Relaxed structures: monolayer MoSe2 on Cr(100)

The learned potential PET-MAD placed the sheet on the contact. DFT then relaxed the sheet and the contact's outer planes.

The sheet on a slab of the contact (Cr36Mo5Se10), relaxed in r2SCAN+rVV10:
51
Lattice="0 5.7221 0 -8.2592 -2.8611 0 0 0 26.5306" pbc="T T F"
Cr -6.883 -1.431 6.977
Cr -4.13 -1.431 6.977
Cr -6.883 1.431 6.977
Cr -4.13 1.43 6.977
Cr -1.377 1.431 6.977
Cr -1.377 4.292 6.977
Cr -5.506 0 8.221
Cr -2.753 0 8.221
Cr 0 0 8.221
Cr -5.506 2.861 8.221
Cr -2.753 2.861 8.221
Cr 0 2.861 8.221
Cr -6.883 -1.431 9.721
Cr -4.13 -1.431 9.721
Cr -6.883 1.431 9.721
Cr -4.13 1.43 9.721
Cr -1.377 1.431 9.721
Cr -1.377 4.292 9.721
Cr -5.506 0 11.066
Cr -2.753 0 11.066
Cr 0 0 11.066
Cr -5.506 2.861 11.066
Cr -2.753 2.861 11.066
Cr 0 2.861 11.066
Cr -4.123 1.4 12.549
Cr -1.384 1.402 12.549
Cr -6.88 -1.425 12.558
Cr -4.123 -1.394 12.551
Cr -6.885 1.435 12.559
Cr -1.382 4.33 12.551
Cr -5.676 -0.012 13.835
Cr -2.75 -0.003 13.813
Cr -8.087 2.853 13.835
Cr -5.172 2.848 13.895
Cr -0.329 2.851 13.896
Cr -2.757 2.868 14.032
Se -6.049 -0.044 16.239
Se -2.755 -0.023 16.238
Se -7.72 2.819 16.241
Se -4.41 2.792 16.217
Se -1.1 2.793 16.216
Mo -6.069 -1.936 17.922
Mo -7.7 0.924 17.922
Mo -4.393 0.903 17.935
Mo -1.118 0.904 17.935
Mo -2.755 3.799 17.902
Se -2.755 -0.053 19.589
Se -6.062 -0.039 19.581
Se -7.707 2.822 19.58
Se -4.403 2.829 19.562
Se -1.106 2.829 19.562

The sheet on a slab of the contact (Cr42Mo5Se10), relaxed in r2SCAN+rVV10:
57
Lattice="0 5.7221 0 -8.2592 -2.8611 0 0 0 27.9712" pbc="T T F"
Cr -5.506 0 6.98
Cr -2.753 0 6.98
Cr 0 0 6.98
Cr -5.506 2.861 6.98
Cr -2.753 2.861 6.98
Cr 0 2.861 6.98
Cr -6.883 -1.431 8.238
Cr -4.13 -1.431 8.238
Cr -6.883 1.431 8.238
Cr -4.13 1.43 8.238
Cr -1.377 1.431 8.238
Cr -1.377 4.292 8.238
Cr -5.506 0 9.708
Cr -2.753 0 9.708
Cr 0 0 9.708
Cr -5.506 2.861 9.708
Cr -2.753 2.861 9.708
Cr 0 2.861 9.708
Cr -6.883 -1.431 11.102
Cr -4.13 -1.431 11.102
Cr -6.883 1.431 11.102
Cr -4.13 1.43 11.102
Cr -1.377 1.431 11.102
Cr -1.377 4.292 11.102
Cr -5.506 0 12.509
Cr -2.753 0 12.509
Cr 0 0 12.509
Cr -5.506 2.861 12.509
Cr -2.753 2.861 12.509
Cr 0 2.861 12.509
Cr -6.884 -1.431 13.966
Cr -6.885 1.435 13.965
Cr -4.126 1.457 13.959
Cr -1.381 1.459 13.961
Cr -4.122 4.266 13.957
Cr -1.383 4.27 13.957
Cr -2.727 2.855 15.245
Cr -8.078 -0.003 15.263
Cr -5.196 -0.022 15.321
Cr -0.308 -0.016 15.313
Cr -5.677 2.853 15.257
Cr -2.805 0.018 15.425
Se -4.386 -0.065 17.639
Se -1.06 -0.061 17.641
Se -7.694 -0.036 17.663
Se -6.016 2.826 17.661
Se -2.721 2.845 17.66
Mo -7.667 -1.932 19.346
Mo -6.038 0.934 19.344
Mo -2.722 0.939 19.321
Mo -4.364 3.772 19.358
Mo -1.086 3.777 19.359
Se -7.677 -0.03 21.002
Se -4.372 -0.023 20.983
Se -1.076 -0.021 20.987
Se -6.03 2.829 21.004
Se -2.724 2.813 21.008
